Relaxed structures from a DFT study of interstitial H in amorphous In-Ga-Zn oxide (In:Ga:Zn = 5:1:6)

They can include metastable forms and reference structures, such as a clean host or a free molecule. Learned potentials proposed many of the starting structures, and made any amorphous part.

A periodic cell (Ga6HIn30O90Zn36, charge -1), relaxed in r2SCAN:
163
Lattice="12.6607 0 0 0 12.6607 0 0 0 12.6607" pbc="T T T"
Zn 0.507 7.124 0.035
O 7.743 0.258 0.116
O 10.031 3.597 0.231
Zn 2.45 2.262 0.308
O 5.726 7 0.3
O 2.154 11.957 0.262
O 11.286 7.959 0.478
In 3.844 6.063 0.603
In 2.618 9.872 0.636
O 6.891 3.6 0.681
O 2.825 4.221 0.665
Zn 5.5 2.331 0.754
O 6.878 9.516 0.8
In 6.193 11.514 0.794
In 6.913 5.606 1.297
In 11.716 0.117 1.407
O 3.319 7.902 1.439
O 12.003 2.292 1.585
O 8.641 6.959 1.584
Zn 5.175 8.61 1.631
O 4.443 10.508 1.618
O 11.706 10.55 1.637
Zn 9.655 10.689 1.685
Zn 8.17 0.832 1.922
Ga 10.359 3.127 2.032
O 0.68 6.708 1.956
O 2.399 1.832 2.192
Zn 2.379 12.511 2.189
O 4.87 5.207 2.294
Zn 7.704 8.49 2.348
Zn 11.683 7.818 2.432
O 9.893 12.55 2.378
O 8.794 2.453 2.646
Zn 0.139 5.006 2.556
O 2.007 10.027 2.614
O 5.401 2.497 2.664
O 6.503 12.567 2.654
In 3.457 3.659 2.842
O 10.929 4.688 2.856
O 0.463 12.572 2.92
Zn 9.481 5.939 3.226
In 2.158 7.847 3.208
O 5.999 7.84 3.226
O 8.585 10.003 3.174
Zn 7.204 3.299 3.287
O 7.607 5.208 3.276
In 0.544 2.041 3.447
In 0.188 10.486 3.472
O 1.419 4 3.591
Zn 4.026 10.451 3.604
Zn 4.903 6.335 3.887
O 10.435 7.524 3.93
O 3.433 12.318 3.894
O 0.248 8.377 3.986
Zn 7.358 11.371 4.002
In 5.036 0.999 4.053
O 2.962 6.051 4.074
O 11.163 2.119 4.205
In 10.369 0.205 4.502
O 3.617 8.757 4.591
O 11.047 10.784 4.573
O 3.92 2.784 4.848
O 5.766 10.59 4.766
O 8.374 0.095 4.933
Zn 5.876 8.676 5.026
In 9.522 9.234 4.997
Zn 10.682 3.768 5.129
Zn 7.665 6.069 5.069
O 7.064 2.85 5.205
Ga 1.71 5.288 5.184
O 1.009 1.302 5.336
O 12.455 5.059 5.423
O 9.411 5.218 5.443
O 7.803 8 5.356
In 11.952 7.101 5.512
O 1.2 10.663 5.467
Zn 2.23 12.391 5.472
Zn 5.401 3.706 5.716
O 5.75 5.681 5.677
Ga 7.567 1.31 6.036
O 5.819 0.551 6.052
Zn 2.386 2.367 6.222
O 1.363 7.09 6.246
In 2.417 9.042 6.27
In 12.051 10.704 6.522
Zn 5.355 11.321 6.522
O 2.171 4.253 6.624
O 11.145 8.738 6.551
O 10.946 12.504 6.625
O 8.661 10.326 6.692
Zn 12.314 1.259 6.897
O 3.159 0.747 7.012
O 10.983 2.919 7.006
O 5.606 8.293 7.081
O 3.538 10.697 7.08
Zn 9.431 5.51 7.322
Ga 5.354 6.498 7.308
Zn 7.582 8.809 7.256
H 0.802 12.544 7.425
In 12.649 4.2 7.537
Zn 4.865 1.387 7.607
O 8.366 1.189 7.701
O 5.281 3.356 7.677
O 11.288 5.951 7.817
O 0.842 2.35 7.994
In 9.197 11.888 7.955
O 8.738 7.374 8.052
Zn 3.345 4.233 8.211
O 3.782 6.112 8.164
Zn 1.712 6.769 8.226
O 6.092 10.759 8.255
O 2.562 8.51 8.357
O 0.29 10.504 8.437
In 2.283 11.97 8.398
O 8.485 4.258 8.549
In 10.785 8.027 8.561
In 9.83 2.541 8.751
Ga 6.656 3.967 8.786
In 4.455 9.494 8.757
O 6.28 5.838 8.866
O 1.152 5.135 9.127
O 10.255 9.926 9.267
O 10.666 0.022 9.404
O 4.913 0.78 9.419
O 0.05 7.71 9.457
Ga 11.625 11.147 9.573
Zn 1.582 2.128 9.692
In 8.057 6.549 9.847
O 3.196 3.334 9.893
O 11.361 3.624 9.898
In 6.255 12.01 9.904
In 11.926 5.699 10.036
Zn 4.529 6.599 9.978
In 1.346 9.264 10.028
O 3.027 10.629 9.968
O 8.244 11.635 9.976
O 1.974 0.343 10.245
O 5.364 8.297 10.193
O 6.457 3.256 10.434
O 10.208 6.797 10.38
Zn 4.748 2.36 10.574
O 9.203 2.01 10.686
Zn 8.929 9.925 10.739
O 12.579 10.725 11.08
In 1.978 4.572 11.203
O 8.154 8.268 11.155
O 3.262 6.176 11.275
In 9.441 0.077 11.413
Zn 3.536 12.32 11.355
O 1.068 2.616 11.606
O 5.255 11.427 11.606
Zn 0.711 12.465 11.605
In 8.184 3.463 11.748
O 8.104 5.57 11.72
Zn 6.331 8.525 11.824
In 11.649 2.83 11.854
O 0.156 5.404 11.914
O 11.566 0.614 12.053
O 1.404 8.724 12.082
O 4.195 1.563 12.294
O 9.805 10.754 12.328
In 9.536 7.074 12.373
Zn 11.652 9.791 12.5

A periodic cell (Ga6HIn30O90Zn36, charge -1), relaxed in HSE06:
163
Lattice="12.6607 0 0 0 12.6607 0 0 0 12.6607" pbc="T T T"
Zn 0.517 7.164 0.023
O 7.76 0.225 0.125
O 10.046 3.56 0.201
Zn 2.432 2.293 0.324
O 5.728 6.968 0.325
O 2.16 11.951 0.265
O 11.275 7.969 0.46
In 3.842 6.048 0.628
In 2.629 9.872 0.636
O 6.895 3.62 0.663
O 2.782 4.24 0.715
Zn 5.497 2.357 0.772
O 6.864 9.497 0.796
In 6.2 11.49 0.798
In 6.909 5.596 1.325
In 11.702 0.124 1.422
O 3.318 7.887 1.446
O 11.993 2.271 1.617
O 8.64 6.944 1.568
Zn 5.172 8.592 1.642
O 4.444 10.49 1.617
O 11.695 10.564 1.639
Zn 9.652 10.701 1.695
Zn 8.173 0.821 1.927
O 0.671 6.718 1.944
Ga 10.36 3.136 2
O 2.391 1.831 2.205
Zn 2.367 12.51 2.2
O 4.855 5.186 2.313
Zn 7.702 8.477 2.343
Zn 11.68 7.815 2.412
O 9.896 12.549 2.401
Zn 0.164 4.996 2.52
O 8.806 2.457 2.621
O 1.99 10.029 2.594
O 6.498 12.554 2.644
O 5.414 2.487 2.679
O 10.942 4.682 2.826
In 3.443 3.647 2.857
O 0.454 12.569 2.917
Zn 9.498 5.926 3.231
O 5.997 7.828 3.24
In 2.149 7.856 3.197
O 8.585 9.99 3.176
Zn 7.231 3.291 3.312
O 7.617 5.206 3.276
In 0.535 2.029 3.461
In 0.185 10.492 3.466
O 1.406 3.987 3.603
Zn 4.031 10.452 3.606
Zn 4.87 6.336 3.894
O 10.441 7.528 3.922
O 3.438 12.319 3.906
O 0.246 8.389 3.957
Zn 7.357 11.371 3.997
In 5.025 1 4.054
O 2.926 6.064 4.073
O 11.179 2.086 4.267
In 10.368 0.188 4.519
O 3.597 8.759 4.58
O 11.05 10.78 4.58
O 3.931 2.795 4.843
O 5.77 10.588 4.77
O 8.378 0.096 4.932
Zn 5.902 8.682 5.03
In 9.533 9.236 4.995
Zn 10.681 3.762 5.136
Zn 7.655 6.07 5.065
O 7.083 2.858 5.225
Ga 1.694 5.288 5.185
O 1.026 1.289 5.335
O 12.446 5.088 5.431
O 9.401 5.212 5.431
O 7.827 8.005 5.351
In 11.975 7.131 5.471
O 1.185 10.644 5.455
Zn 2.239 12.372 5.503
Zn 5.414 3.711 5.727
O 5.742 5.696 5.684
O 5.821 0.567 6.04
Ga 7.572 1.307 6.034
Zn 2.393 2.366 6.208
O 1.357 7.111 6.234
In 2.418 9.05 6.257
O 11.153 8.725 6.541
In 12.057 10.694 6.523
Zn 5.343 11.334 6.516
O 2.153 4.249 6.621
O 10.964 12.489 6.635
O 8.685 10.325 6.707
Zn 12.302 1.276 6.865
O 3.178 0.773 7.036
O 10.968 2.945 7.025
O 3.519 10.715 7.047
O 5.632 8.3 7.084
Zn 7.622 8.782 7.249
Zn 9.462 5.503 7.306
Ga 5.359 6.512 7.316
H 0.864 12.486 7.388
In 12.65 4.198 7.538
Zn 4.884 1.408 7.62
O 8.389 1.184 7.687
O 5.285 3.381 7.684
O 11.299 5.927 7.855
O 0.809 2.343 7.999
O 8.773 7.356 8.048
In 9.2 11.892 7.961
Zn 3.309 4.269 8.225
O 3.791 6.13 8.169
Zn 1.675 6.796 8.218
O 2.568 8.525 8.333
O 6.044 10.787 8.265
O 0.251 10.485 8.435
In 2.305 11.994 8.405
O 8.477 4.272 8.545
In 10.815 8.013 8.553
In 9.806 2.57 8.749
In 4.442 9.506 8.743
Ga 6.647 4 8.793
O 6.299 5.87 8.869
O 1.153 5.131 9.117
O 10.246 9.877 9.285
O 4.953 0.812 9.431
O 0.08 7.709 9.435
O 10.644 12.632 9.428
Ga 11.602 11.102 9.582
Zn 1.577 2.136 9.692
In 8.11 6.52 9.829
O 3.177 3.341 9.894
O 11.34 3.624 9.906
O 3.02 10.648 9.929
In 6.233 12.002 9.917
In 11.93 5.69 10.035
Zn 4.525 6.619 9.982
In 1.356 9.278 10.008
O 8.217 11.624 9.968
O 5.299 8.336 10.217
O 1.97 0.352 10.252
O 6.461 3.287 10.436
O 10.239 6.813 10.385
Zn 4.748 2.391 10.571
O 9.192 1.999 10.676
Zn 8.908 9.911 10.732
O 8.145 8.239 11.136
O 12.574 10.698 11.08
In 1.971 4.578 11.206
O 3.318 6.106 11.299
In 9.421 0.062 11.397
Zn 3.534 12.382 11.39
O 1.048 2.641 11.611
O 5.245 11.482 11.63
Zn 0.713 12.428 11.6
In 8.188 3.464 11.739
O 8.153 5.555 11.686
In 11.63 2.777 11.815
Zn 6.331 8.471 11.822
O 0.184 5.451 11.888
O 1.484 8.72 12.044
O 11.564 0.593 12.068
O 4.183 1.619 12.3
O 9.781 10.751 12.322
In 9.531 7.074 12.362
Zn 11.603 9.812 12.501

A periodic cell (Ga6HIn30O90Zn36, charge +1), relaxed in r2SCAN:
163
Lattice="12.6607 0 0 0 12.6607 0 0 0 12.6607" pbc="T T T"
O 7.768 0.251 0.115
Zn 0.458 7.043 0.091
O 10.043 3.697 0.172
Zn 2.496 2.246 0.275
O 5.707 7.025 0.256
O 2.168 11.957 0.274
In 3.831 6.073 0.542
O 11.28 7.947 0.475
O 2.853 4.211 0.57
In 2.587 9.862 0.644
Zn 5.55 2.345 0.672
O 6.951 3.612 0.677
O 6.899 9.513 0.797
In 6.226 11.505 0.781
In 6.89 5.633 1.272
In 11.716 0.095 1.387
O 3.28 7.897 1.403
O 11.939 2.312 1.611
O 8.644 6.936 1.553
Zn 5.161 8.61 1.595
O 4.447 10.504 1.578
O 11.761 10.536 1.611
Zn 9.698 10.653 1.627
Zn 8.197 0.814 1.915
Ga 10.288 3.187 1.96
O 0.642 6.649 2.01
O 2.357 1.836 2.158
O 4.848 5.199 2.227
Zn 2.385 12.521 2.205
Zn 7.708 8.473 2.324
Zn 11.672 7.834 2.429
O 9.904 12.516 2.362
O 5.361 2.489 2.578
O 2.04 10.051 2.636
O 6.52 12.559 2.639
O 8.818 2.43 2.669
In 3.447 3.644 2.775
Zn 0.07 5.014 2.774
O 10.854 4.644 2.947
O 0.454 12.587 2.919
O 8.625 9.975 3.125
Zn 7.175 3.295 3.179
Zn 9.441 5.968 3.218
In 2.166 7.833 3.202
O 5.992 7.812 3.169
O 7.572 5.203 3.257
In 0.516 2.021 3.466
In 0.209 10.497 3.467
O 1.443 3.949 3.629
Zn 4.025 10.465 3.572
Zn 4.926 6.293 3.834
O 10.443 7.516 3.941
Zn 7.369 11.309 3.939
O 3.449 12.345 3.909
In 5.104 0.994 4.002
O 0.266 8.399 3.977
O 2.983 6.032 4.06
O 11.204 2.054 4.359
In 10.347 0.155 4.475
O 3.627 8.758 4.574
O 11.061 10.765 4.562
O 5.772 10.563 4.723
O 3.944 2.763 4.805
O 8.361 0.015 4.917
Zn 5.842 8.645 4.966
In 9.514 9.22 4.974
O 6.968 2.679 5.059
Zn 10.504 3.731 5.056
Zn 7.644 6.082 5.055
Ga 1.752 5.297 5.191
O 12.482 5.115 5.338
O 7.772 8.009 5.327
O 0.978 1.256 5.404
O 9.337 5.209 5.467
In 11.992 7.146 5.5
O 1.23 10.679 5.492
Zn 2.268 12.369 5.49
O 5.735 5.642 5.635
Zn 5.441 3.682 5.675
Ga 7.517 1.214 5.998
Zn 2.454 2.345 6.012
O 5.752 0.485 6.06
O 1.413 7.079 6.237
In 2.461 9.052 6.265
In 12.053 10.707 6.497
Zn 5.442 11.234 6.51
O 2.092 4.152 6.622
O 11.191 8.759 6.562
O 10.977 12.512 6.623
O 8.68 10.299 6.659
Zn 12.145 1.427 6.752
O 10.862 3.038 6.994
O 5.554 8.259 7.035
O 2.968 0.772 7.131
O 3.607 10.7 7.107
Zn 7.532 8.831 7.224
Ga 5.329 6.464 7.251
In 12.631 4.257 7.398
Zn 9.427 5.45 7.358
Zn 4.801 1.346 7.558
O 5.267 3.304 7.628
O 8.31 1.099 7.657
O 11.284 5.96 7.812
In 9.227 11.834 7.939
O 8.711 7.411 8.044
Zn 3.381 4.192 8.135
O 3.761 6.08 8.126
Zn 1.752 6.774 8.213
O 6.163 10.642 8.247
O 0.404 2.336 8.263
O 0.489 11.043 8.312
O 2.559 8.536 8.355
O 8.467 4.161 8.509
In 10.73 8.068 8.544
In 2.539 11.899 8.531
In 9.725 2.409 8.696
Ga 6.646 3.932 8.752
O 6.272 5.792 8.784
In 4.522 9.381 8.77
O 1.109 5.135 9.077
O 10.414 10.082 9.142
O 4.871 0.663 9.349
O 10.644 0.17 9.377
H 12.087 3.005 9.421
O 0.041 7.816 9.389
Ga 11.739 11.378 9.502
Zn 1.677 2.053 9.61
O 3.197 3.297 9.815
In 7.921 6.705 9.831
O 11.39 3.514 9.941
In 6.299 11.963 9.858
In 11.957 5.783 9.983
Zn 4.583 6.51 9.955
O 8.294 11.638 9.951
O 5.577 8.153 10.109
In 1.365 9.274 10.071
O 3.128 10.494 10.082
O 2.069 0.309 10.266
O 10.206 6.796 10.335
O 6.388 3.268 10.413
Zn 4.739 2.278 10.499
O 9.094 2.026 10.649
Zn 9.092 9.979 10.699
O 12.638 10.78 10.985
In 2.001 4.549 11.141
O 3.232 6.208 11.202
O 8.243 8.365 11.151
In 9.454 0.127 11.406
Zn 3.608 12.301 11.468
O 1.118 2.589 11.566
O 8.045 5.635 11.645
O 5.327 11.399 11.578
Zn 0.754 12.507 11.619
In 8.165 3.535 11.671
Zn 6.392 8.559 11.816
O 0.142 5.351 11.855
O 11.611 0.662 12.05
In 11.773 2.891 12.031
O 1.245 8.747 12.149
O 4.229 1.532 12.254
In 9.544 7.068 12.336
O 9.921 10.804 12.288
Zn 11.794 9.772 12.467

A periodic cell (Ga6HIn30O90Zn36, charge +1), relaxed in HSE06:
163
Lattice="12.6607 0 0 0 12.6607 0 0 0 12.6607" pbc="T T T"
O 7.804 0.185 0.119
Zn 0.483 7.084 0.072
O 10.053 3.605 0.164
Zn 2.473 2.277 0.316
O 5.728 6.97 0.278
O 2.177 11.948 0.272
O 11.279 7.96 0.447
O 2.812 4.229 0.65
In 3.844 6.049 0.576
In 2.615 9.86 0.643
Zn 5.527 2.382 0.728
O 6.944 3.625 0.659
O 6.888 9.481 0.769
In 6.234 11.47 0.773
In 6.897 5.606 1.314
In 11.705 0.095 1.404
O 3.293 7.877 1.413
O 8.648 6.923 1.541
O 11.949 2.282 1.624
Zn 5.171 8.581 1.594
O 4.457 10.474 1.578
O 11.746 10.548 1.603
Zn 9.685 10.671 1.622
Zn 8.189 0.802 1.909
Ga 10.302 3.162 1.96
O 0.639 6.661 1.99
O 2.372 1.829 2.196
Zn 2.368 12.509 2.207
O 4.847 5.179 2.264
Zn 7.707 8.461 2.312
Zn 11.676 7.837 2.396
O 9.905 12.517 2.377
O 8.816 2.422 2.648
O 5.394 2.493 2.636
O 2.027 10.052 2.613
O 6.496 12.548 2.617
Zn 0.105 4.99 2.684
In 3.436 3.646 2.815
O 10.883 4.631 2.91
O 0.449 12.579 2.916
O 8.61 9.974 3.119
Zn 9.472 5.953 3.223
In 2.163 7.834 3.187
O 5.992 7.806 3.187
Zn 7.217 3.285 3.265
O 7.6 5.198 3.263
In 0.517 2 3.483
In 0.203 10.499 3.452
O 1.417 3.936 3.639
Zn 4.026 10.449 3.567
Zn 4.893 6.305 3.854
O 10.456 7.533 3.917
O 0.272 8.408 3.939
Zn 7.357 11.323 3.933
O 3.439 12.326 3.914
In 5.061 0.975 3.987
O 2.946 6.027 4.05
O 11.21 2.035 4.378
In 10.329 0.153 4.485
O 3.605 8.749 4.566
O 11.053 10.768 4.552
O 5.768 10.571 4.728
O 3.947 2.767 4.817
O 8.344 0.041 4.908
Zn 5.877 8.661 4.973
In 9.521 9.226 4.953
Zn 10.549 3.744 5.056
Zn 7.639 6.069 5.056
O 7.058 2.784 5.167
Ga 1.725 5.295 5.191
O 7.804 8.004 5.311
O 0.986 1.244 5.411
O 12.465 5.131 5.37
O 9.365 5.226 5.436
In 12.01 7.169 5.443
O 1.195 10.67 5.475
Zn 2.275 12.347 5.516
Zn 5.442 3.686 5.7
O 5.729 5.667 5.653
O 5.741 0.539 6.031
Ga 7.517 1.239 6.002
Zn 2.448 2.347 6.025
O 1.4 7.094 6.213
In 2.441 9.066 6.239
O 11.21 8.746 6.543
In 12.034 10.707 6.482
Zn 5.401 11.276 6.493
O 2.083 4.159 6.62
O 10.965 12.504 6.618
O 8.695 10.292 6.662
Zn 12.133 1.428 6.752
O 10.85 3.051 7.013
O 5.602 8.281 7.044
O 3.544 10.747 7.043
O 2.966 0.789 7.161
Zn 7.596 8.774 7.203
Zn 9.474 5.428 7.321
Ga 5.342 6.493 7.273
In 12.637 4.258 7.414
Zn 4.8 1.368 7.58
O 8.325 1.096 7.652
O 5.254 3.341 7.652
O 11.299 5.925 7.866
In 9.213 11.832 7.941
O 8.771 7.375 8.027
O 3.774 6.111 8.137
Zn 3.347 4.237 8.163
Zn 1.729 6.802 8.194
O 6.075 10.726 8.245
O 0.394 2.343 8.262
O 2.563 8.562 8.31
O 0.457 11.059 8.288
O 8.459 4.203 8.524
In 10.779 8.048 8.524
In 2.492 11.905 8.52
In 9.689 2.436 8.693
In 4.498 9.42 8.74
Ga 6.628 3.975 8.763
O 6.295 5.842 8.807
O 1.124 5.138 9.071
O 10.406 10.031 9.139
O 10.622 0.11 9.392
O 4.918 0.735 9.377
H 12.071 2.992 9.414
O 0.085 7.813 9.362
Ga 11.718 11.325 9.495
Zn 1.669 2.069 9.621
O 3.177 3.314 9.832
In 8.064 6.585 9.798
O 8.258 11.607 9.934
In 6.271 11.977 9.875
O 11.388 3.493 9.951
In 11.981 5.775 9.991
Zn 4.571 6.547 9.97
O 3.102 10.523 10.025
In 1.393 9.267 10.065
O 5.423 8.238 10.156
O 2.051 0.318 10.26
O 10.264 6.827 10.347
O 6.404 3.308 10.42
Zn 4.745 2.336 10.519
O 9.084 1.999 10.635
Zn 9.052 9.938 10.668
O 12.635 10.738 10.967
O 8.219 8.299 11.093
In 1.994 4.551 11.168
O 3.277 6.138 11.247
In 9.438 0.088 11.376
Zn 3.601 12.388 11.48
O 1.103 2.61 11.59
O 8.145 5.59 11.621
O 5.303 11.477 11.6
Zn 0.759 12.451 11.61
In 8.172 3.504 11.683
O 0.172 5.397 11.842
Zn 6.391 8.48 11.793
In 11.752 2.807 12.007
O 11.612 0.613 12.062
O 1.337 8.742 12.118
O 4.213 1.603 12.276
In 9.54 7.082 12.331
O 9.891 10.767 12.261
Zn 11.733 9.793 12.451

A periodic cell (Ga6HIn30O90Zn36, charge +1), relaxed in r2SCAN:
163
Lattice="12.6607 0 0 0 12.6607 0 0 0 12.6607" pbc="T T T"
Zn 0.458 7.082 0.055
O 7.737 0.28 0.152
Zn 2.457 2.259 0.235
O 10.026 3.712 0.16
O 5.701 7.009 0.26
O 2.181 11.941 0.258
O 11.262 7.955 0.483
O 2.831 4.206 0.582
In 3.817 6.063 0.55
In 2.606 9.85 0.644
Zn 5.514 2.346 0.684
O 6.917 3.62 0.707
O 6.914 9.502 0.799
In 6.232 11.494 0.812
In 11.701 0.079 1.34
In 6.871 5.643 1.315
O 3.289 7.891 1.415
O 11.92 2.273 1.524
O 8.643 6.927 1.568
Zn 5.175 8.582 1.591
O 4.466 10.481 1.576
O 11.746 10.523 1.593
Zn 9.702 10.632 1.654
Ga 10.315 3.19 1.919
Zn 8.199 0.817 1.964
O 0.659 6.688 1.973
O 2.391 1.819 2.115
Zn 2.41 12.494 2.203
O 4.827 5.209 2.256
Zn 7.718 8.469 2.337
Zn 11.671 7.824 2.44
O 9.908 12.508 2.358
O 5.362 2.486 2.589
Zn 0.109 5.025 2.644
O 2.052 10.044 2.634
O 8.863 2.435 2.686
O 6.547 12.552 2.676
In 3.456 3.631 2.797
O 0.46 12.572 2.841
O 10.91 4.636 2.907
O 8.627 9.968 3.15
Zn 7.199 3.282 3.178
Zn 9.466 5.919 3.232
In 2.154 7.825 3.206
O 6.003 7.788 3.173
In 0.549 2.045 3.278
O 7.588 5.184 3.267
In 0.215 10.489 3.44
O 1.427 3.963 3.577
Zn 4.083 10.428 3.563
Zn 4.878 6.311 3.866
O 3.527 12.311 3.868
In 5.133 1.015 4.039
O 10.447 7.481 3.956
O 0.254 8.384 3.987
Zn 7.411 11.332 3.996
O 2.945 6.023 4.092
O 11.358 2.034 4.37
In 10.402 0.188 4.463
O 11.075 10.765 4.54
O 3.648 8.731 4.566
O 5.814 10.541 4.74
O 3.904 2.735 4.834
O 8.417 0.059 4.947
O 6.914 2.67 5.048
Zn 5.887 8.625 4.97
In 9.532 9.204 4.978
O 1.216 1.152 5.15
Zn 10.683 3.725 5.089
Zn 7.651 6.041 5.058
Ga 1.704 5.25 5.201
O 7.799 7.971 5.336
O 12.449 5.024 5.412
O 9.365 5.137 5.438
In 11.967 7.078 5.534
O 1.257 10.65 5.466
Zn 2.501 12.191 5.524
H 0.341 1.139 5.561
Zn 5.386 3.691 5.679
O 5.731 5.647 5.656
Ga 7.553 1.26 6.019
O 5.809 0.473 6.087
Zn 2.415 2.318 6.173
O 1.377 7.06 6.237
In 2.465 9.005 6.25
In 12.086 10.66 6.466
Zn 5.48 11.224 6.519
O 2.092 4.15 6.635
O 11.18 8.75 6.552
O 8.652 10.314 6.64
O 10.998 12.458 6.579
O 5.566 8.273 7.043
O 3.056 0.705 7.073
O 10.856 2.95 7.084
O 3.597 10.712 7.051
Zn 7.546 8.82 7.223
Zn 9.428 5.531 7.295
Ga 5.303 6.481 7.266
In 12.603 4.121 7.528
Zn 11.79 1.185 7.637
Zn 4.853 1.352 7.568
O 5.248 3.324 7.642
O 8.347 1.177 7.686
O 11.282 5.992 7.769
In 9.219 11.871 7.894
O 0.713 2.151 7.969
O 8.722 7.418 8.032
O 3.728 6.107 8.125
Zn 3.328 4.228 8.173
Zn 1.681 6.781 8.215
O 2.561 8.541 8.338
O 6.165 10.666 8.272
O 0.498 11.03 8.292
O 8.399 4.332 8.538
In 10.754 8.068 8.547
In 2.539 11.929 8.53
In 9.652 2.643 8.802
Ga 6.582 3.989 8.777
O 6.214 5.844 8.84
In 4.511 9.41 8.758
O 1.097 5.11 9.076
O 10.391 10.091 9.132
O 10.812 0.221 9.202
O 4.874 0.669 9.359
O 0.065 7.802 9.373
Ga 11.744 11.329 9.491
Zn 1.578 2.094 9.652
O 3.165 3.302 9.836
In 7.984 6.637 9.811
O 11.305 3.651 9.859
O 8.345 11.701 9.937
In 6.318 11.983 9.877
In 11.895 5.724 9.987
Zn 4.533 6.556 9.966
In 1.385 9.267 10.059
O 3.122 10.529 10.058
O 5.465 8.217 10.159
O 2.043 0.33 10.261
O 10.211 6.86 10.34
O 6.418 3.223 10.407
Zn 4.716 2.294 10.493
O 9.17 2.022 10.733
Zn 9.065 9.969 10.676
O 12.625 10.754 10.98
O 8.207 8.355 11.113
In 1.955 4.566 11.156
O 3.202 6.212 11.221
In 9.403 0.105 11.492
O 1.045 2.6 11.55
Zn 3.612 12.317 11.46
O 8.058 5.628 11.648
O 5.346 11.433 11.595
Zn 0.757 12.473 11.613
In 8.146 3.531 11.725
In 11.626 2.842 11.799
Zn 6.378 8.549 11.811
O 0.136 5.407 11.853
O 11.563 0.608 11.983
O 1.268 8.765 12.133
O 4.206 1.549 12.244
In 9.522 7.087 12.344
O 9.877 10.782 12.291
Zn 11.775 9.757 12.458

A periodic cell (Ga6HIn30O90Zn36, charge +1), relaxed in HSE06:
163
Lattice="12.6607 0 0 0 12.6607 0 0 0 12.6607" pbc="T T T"
Zn 0.467 7.115 0.037
O 7.773 0.209 0.164
O 10.027 3.608 0.152
Zn 2.446 2.291 0.267
O 5.715 6.963 0.279
O 2.19 11.933 0.255
O 11.256 7.969 0.457
O 2.79 4.228 0.647
In 3.824 6.044 0.576
In 2.624 9.849 0.643
Zn 5.503 2.38 0.726
O 6.912 3.643 0.687
O 6.901 9.475 0.782
In 6.238 11.462 0.805
In 11.694 0.086 1.355
In 6.87 5.625 1.358
O 3.296 7.874 1.42
O 8.642 6.914 1.55
O 11.934 2.252 1.551
Zn 5.179 8.557 1.593
O 4.47 10.458 1.574
O 11.74 10.538 1.586
Zn 9.7 10.651 1.653
Ga 10.324 3.166 1.923
Zn 8.196 0.801 1.963
O 0.651 6.696 1.956
O 2.4 1.818 2.145
Zn 2.396 12.488 2.202
O 4.82 5.192 2.286
Zn 7.718 8.457 2.326
Zn 11.671 7.825 2.409
O 9.916 12.511 2.377
O 5.392 2.49 2.634
Zn 0.138 5.006 2.589
O 2.037 10.041 2.612
O 8.859 2.425 2.671
O 6.524 12.539 2.658
In 3.447 3.63 2.824
O 0.457 12.567 2.84
O 10.928 4.63 2.867
O 8.62 9.965 3.143
Zn 9.491 5.908 3.234
In 2.148 7.828 3.188
O 6.002 7.782 3.188
In 0.549 2.029 3.299
Zn 7.234 3.275 3.252
O 7.609 5.184 3.274
In 0.211 10.494 3.43
O 1.412 3.948 3.591
Zn 4.083 10.416 3.559
Zn 4.846 6.322 3.882
O 10.455 7.497 3.934
O 3.518 12.297 3.873
In 5.1 0.995 4.022
O 0.257 8.394 3.954
Zn 7.403 11.338 3.986
O 2.908 6.028 4.085
O 11.358 2.019 4.385
In 10.392 0.185 4.478
O 11.073 10.767 4.535
O 3.626 8.724 4.557
O 5.811 10.546 4.744
O 3.921 2.741 4.835
O 8.406 0.076 4.932
Zn 5.916 8.638 4.974
In 9.538 9.21 4.962
O 6.997 2.756 5.139
Zn 10.697 3.724 5.097
Zn 7.646 6.033 5.061
O 1.222 1.137 5.158
Ga 1.685 5.255 5.206
O 7.826 7.97 5.323
O 12.437 5.052 5.423
O 9.385 5.151 5.418
In 11.989 7.109 5.473
O 1.228 10.637 5.454
Zn 2.511 12.166 5.549
H 0.36 1.124 5.584
Zn 5.401 3.694 5.702
O 5.721 5.671 5.667
Ga 7.555 1.271 6.021
O 5.796 0.515 6.056
Zn 2.429 2.32 6.151
O 1.367 7.074 6.221
In 2.451 9.014 6.23
O 11.196 8.736 6.537
In 12.072 10.658 6.454
Zn 5.454 11.255 6.508
O 2.078 4.145 6.63
O 8.666 10.308 6.644
O 10.988 12.446 6.582
O 3.549 10.752 6.994
O 3.052 0.726 7.104
O 10.842 2.962 7.111
O 5.602 8.291 7.051
Zn 7.599 8.773 7.203
Zn 9.47 5.506 7.276
Ga 5.308 6.505 7.279
In 12.605 4.117 7.528
Zn 4.854 1.368 7.584
O 8.36 1.159 7.677
Zn 11.759 1.184 7.657
O 5.237 3.353 7.66
O 11.297 5.949 7.825
In 9.211 11.864 7.898
O 0.679 2.157 7.99
O 8.775 7.392 8.021
O 3.737 6.126 8.135
Zn 3.299 4.259 8.188
Zn 1.651 6.803 8.206
O 2.573 8.56 8.299
O 6.091 10.73 8.278
O 0.478 11.05 8.268
O 8.391 4.343 8.531
In 10.8 8.047 8.534
In 2.502 11.934 8.519
In 4.499 9.432 8.742
In 9.622 2.65 8.81
Ga 6.567 4.028 8.785
O 6.239 5.888 8.844
O 1.092 5.104 9.074
O 10.394 10.052 9.125
O 10.794 0.181 9.211
O 0.106 7.809 9.347
O 4.928 0.735 9.383
Ga 11.733 11.293 9.479
Zn 1.582 2.104 9.658
O 3.148 3.32 9.848
In 8.075 6.572 9.783
O 11.264 3.63 9.901
O 8.322 11.674 9.926
In 6.304 11.998 9.892
In 11.888 5.687 9.992
Zn 4.53 6.575 9.974
O 3.105 10.548 10.006
In 1.409 9.265 10.051
O 5.358 8.272 10.198
O 2.038 0.335 10.257
O 10.262 6.891 10.347
O 6.413 3.292 10.42
Zn 4.722 2.345 10.508
O 9.093 1.982 10.701
Zn 9.047 9.941 10.651
O 12.626 10.728 10.962
O 8.195 8.313 11.073
In 1.948 4.571 11.168
O 3.245 6.15 11.253
In 9.395 0.083 11.467
Zn 3.61 12.388 11.473
O 1.039 2.618 11.566
O 8.148 5.598 11.61
O 5.331 11.497 11.611
Zn 0.763 12.435 11.603
In 8.149 3.517 11.727
In 11.63 2.795 11.797
O 0.153 5.437 11.836
Zn 6.381 8.483 11.799
O 11.559 0.585 11.999
O 1.344 8.759 12.103
O 4.198 1.61 12.262
In 9.517 7.098 12.333
O 9.865 10.764 12.266
Zn 11.723 9.783 12.443
